Relaxed point defects in Cs4AuCl (P2/m)

Each is one defect in a periodic cell, named by the atoms that it adds and removes. Nearby atoms may have rearranged, and its site needn't be the most stable one. Unless it was free, the lattice is the bulk crystal's, which may come from another functional.

One Cl vacancy (Au8Cl7Cs32), relaxed in r2SCAN+rVV10:
47
Lattice="7.3852 -10.1138 7.5388 7.3852 10.1138 7.5388 11.1723 0 32.0836" pbc="T T T"
Au 7.329 0.029 7.524
Au 7.329 5.028 7.524
Cs 9.01 -2.502 9.402
Cs 9.022 2.528 9.417
Cs 9.01 7.559 9.402
Cs 4.833 0.042 10.03
Cl 6.486 -2.441 11.79
Cl 6.486 2.528 11.79
Cs 8.138 0.042 13.55
Cs 8.138 5.015 13.55
Cs 8.164 -4.857 13.651
Au 5.643 0.029 16.056
Cs 12.192 -0.2 17.468
Cs 12.192 5.257 17.468
Cs 12.219 -5.099 17.569
Cl 13.871 -2.616 19.329
Cs 15.549 -0.2 21.19
Cs 11.335 -7.585 21.703
Cs 11.347 -2.555 21.717
Cs 11.347 7.612 21.717
Cs 11.17 2.528 21.869
Au 13.028 -5.086 23.595
Au 12.95 -0.033 23.599
Au 12.95 5.09 23.599
Cs 14.581 2.528 25.418
Cs 14.66 -7.585 25.505
Cs 14.622 -2.532 25.492
Cs 14.622 7.589 25.492
Cs 10.437 -0.013 26.101
Cl 12.072 -2.547 27.832
Cl 12.072 2.528 27.832
Cs 13.668 -5.056 29.619
Cs 13.706 -0.013 29.563
Cs 13.706 5.07 29.563
Au 11.194 -0.033 32.065
Cs 17.823 -5.044 33.64
Cs 17.861 -0.001 33.584
Cs 17.861 5.058 33.584
Cs 12.973 2.528 33.796
Cl 19.457 -2.51 35.371
Cl 19.457 2.528 35.371
Cs 21.053 -0.001 37.157
Cs 16.907 -2.525 37.711
Cs 16.868 2.528 37.698
Cs 16.907 7.582 37.711
Cs 16.948 -7.585 37.785
Au 18.579 -5.024 39.604
